Relaxed structures: F-43m BAs(110) on I4/mmm Ba2ZrS4(001)

3 cells of BAs(110) on 2 of Ba2ZrS4(001), with [001] along [010]; the film is strained by +3.7% and −2.2% in the plane and −0.5% along its normal. The learned potential PET-MAD placed the film on the substrate, for up to three pairs of terminations. DFT then relaxed up to 6 Å on each side of the interface, with the rest of the substrate held and the rest of the film rigid, and the same atoms of each slab alone.

The interface (42 As, 42 B, 12 Ba, 24 S and 6 Zr atoms), relaxed in r2SCAN+rVV10:
126
Lattice="4.9585 0 0 0 9.917 0 0 0 60.48" pbc="T T F"
S 4.952 4.953 7.795
S 4.952 9.911 7.795
Ba 2.486 2.478 8.23
Ba 2.486 7.436 8.23
Zr 0.003 4.956 10.333
Zr 0.003 9.915 10.333
S 0.006 2.477 10.369
S 2.48 4.956 10.368
S 0.006 7.435 10.369
S 2.48 9.915 10.368
Ba 2.479 2.479 12.605
Ba 2.479 7.438 12.605
S 0 0 12.948
S 0 4.958 12.948
S 2.479 2.479 15.671
S 2.479 7.438 15.671
Ba 0 0 16.014
Ba 0 4.958 16.014
S 2.479 0 18.25
S 0 2.479 18.25
Zr 2.479 2.479 18.25
S 2.479 4.958 18.25
S 0 7.438 18.25
Zr 2.479 7.438 18.25
Ba 0 0 20.486
Ba 0 4.958 20.486
S 2.479 2.479 20.829
S 2.479 7.438 20.829
S 0 0 23.553
S 0 4.958 23.553
Ba 2.479 2.479 23.896
Ba 2.479 7.438 23.896
S 0.007 7.438 25.919
S 2.476 0.062 26.12
S 2.476 4.896 26.12
Zr 4.954 4.974 26.078
Zr 4.955 9.901 26.079
S 4.821 2.479 26.276
Ba 2.576 7.438 27.95
Ba 2.136 2.48 28.332
S 0.418 5.394 28.841
S 0.417 9.482 28.84
B 4.651 5.727 30.65
B 4.65 9.149 30.65
As 3.384 0.839 30.775
As 3.384 4.12 30.774
As 3.497 7.438 30.791
B 4.417 2.48 31.208
As 0.975 5.789 32.345
As 0.975 9.089 32.345
As 1.02 2.48 32.449
B 2.232 7.439 32.4
B 2.194 0.812 32.469
B 2.193 4.148 32.468
As 3.446 0.813 34.104
B 4.658 2.481 34.107
As 3.446 4.149 34.104
B 4.695 5.796 34.053
As 3.438 7.439 34.093
B 4.695 9.081 34.054
B 2.211 0.828 35.765
As 0.965 2.481 35.765
B 2.211 4.133 35.765
As 0.965 5.787 35.765
B 2.211 7.439 35.765
As 0.965 9.092 35.765
As 3.444 0.828 37.447
B 4.69 2.48 37.447
As 3.444 4.134 37.447
B 4.69 5.786 37.447
As 3.444 7.439 37.447
B 4.69 9.092 37.447
B 2.211 0.828 39.129
As 0.965 2.481 39.129
B 2.211 4.133 39.129
As 0.965 5.787 39.129
B 2.211 7.439 39.129
As 0.965 9.092 39.129
As 3.444 0.828 40.811
B 4.69 2.48 40.811
As 3.444 4.134 40.811
B 4.69 5.786 40.811
As 3.444 7.439 40.811
B 4.69 9.092 40.811
B 2.211 0.828 42.493
As 0.965 2.481 42.493
B 2.211 4.133 42.493
As 0.965 5.787 42.493
B 2.211 7.439 42.493
As 0.965 9.092 42.493
As 3.444 0.828 44.175
B 4.69 2.48 44.175
As 3.444 4.134 44.175
B 4.69 5.786 44.175
As 3.444 7.439 44.175
B 4.69 9.092 44.175
B 2.211 0.828 45.857
As 0.965 2.481 45.857
B 2.211 4.133 45.857
As 0.965 5.787 45.857
B 2.211 7.439 45.857
As 0.965 9.092 45.857
As 3.444 0.828 47.539
B 4.69 2.48 47.539
As 3.444 4.134 47.539
B 4.69 5.786 47.539
As 3.444 7.439 47.539
B 4.69 9.092 47.539
B 2.205 0.825 49.205
As 0.959 2.48 49.216
B 2.205 4.131 49.205
As 0.959 5.785 49.216
B 2.205 7.436 49.205
As 0.959 9.091 49.216
As 3.482 0.827 50.899
B 4.689 2.478 50.901
As 3.482 4.133 50.899
B 4.689 5.784 50.901
As 3.482 7.439 50.899
B 4.689 9.09 50.901
B 1.945 0.829 52.165
B 1.945 4.135 52.165
B 1.945 7.44 52.165
As 0.917 2.481 52.688
As 0.917 5.787 52.688
As 0.917 9.093 52.688

The strained slab of F-43m BAs(110) alone (42 As and 42 B atoms), relaxed in r2SCAN+rVV10:
84
Lattice="4.9585 0 0 0 9.917 0 0 0 35.84" pbc="T T F"
As 3.406 0.826 6.883
As 3.405 4.131 6.882
As 3.405 7.436 6.882
B 4.427 2.478 7.41
B 4.426 5.784 7.41
B 4.426 9.089 7.41
B 2.223 0.826 8.675
As 1.016 2.479 8.672
B 2.223 4.132 8.675
As 1.016 5.784 8.672
B 2.223 7.437 8.674
As 1.016 9.09 8.672
As 3.454 0.827 10.35
As 3.454 4.132 10.35
As 3.454 7.438 10.349
B 4.692 2.48 10.363
B 4.692 5.786 10.363
B 4.692 9.091 10.363
B 2.223 0.828 12.033
As 0.977 2.481 12.033
B 2.223 4.133 12.033
As 0.977 5.787 12.033
B 2.223 7.439 12.033
As 0.977 9.092 12.033
As 3.456 0.828 13.715
B 4.703 2.481 13.715
As 3.456 4.134 13.715
B 4.703 5.786 13.715
As 3.456 7.439 13.715
B 4.703 9.092 13.715
B 2.223 0.828 15.397
As 0.977 2.481 15.397
B 2.223 4.133 15.397
As 0.977 5.787 15.397
B 2.223 7.439 15.397
As 0.977 9.092 15.397
As 3.456 0.828 17.079
B 4.703 2.481 17.079
As 3.456 4.134 17.079
B 4.703 5.786 17.079
As 3.456 7.439 17.079
B 4.703 9.092 17.079
B 2.223 0.828 18.761
As 0.977 2.481 18.761
B 2.223 4.133 18.761
As 0.977 5.787 18.761
B 2.223 7.439 18.761
As 0.977 9.092 18.761
As 3.456 0.828 20.443
B 4.703 2.481 20.443
As 3.456 4.134 20.443
B 4.703 5.786 20.443
As 3.456 7.439 20.443
B 4.703 9.092 20.443
B 2.223 0.828 22.125
As 0.977 2.481 22.125
B 2.223 4.133 22.125
As 0.977 5.787 22.125
B 2.223 7.439 22.125
As 0.977 9.092 22.125
As 3.456 0.828 23.807
B 4.703 2.481 23.807
As 3.456 4.134 23.807
B 4.703 5.786 23.807
As 3.456 7.439 23.807
B 4.703 9.092 23.807
B 2.218 0.825 25.473
As 0.971 2.48 25.484
B 2.218 4.131 25.473
As 0.971 5.785 25.484
B 2.218 7.436 25.473
As 0.971 9.091 25.484
As 3.495 0.827 27.167
B 4.701 2.478 27.169
As 3.495 4.133 27.167
B 4.701 5.784 27.169
As 3.495 7.439 27.167
B 4.701 9.09 27.169
B 1.958 0.829 28.433
B 1.958 4.135 28.433
B 1.958 7.44 28.433
As 0.929 2.481 28.956
As 0.929 5.787 28.956
As 0.929 9.093 28.956
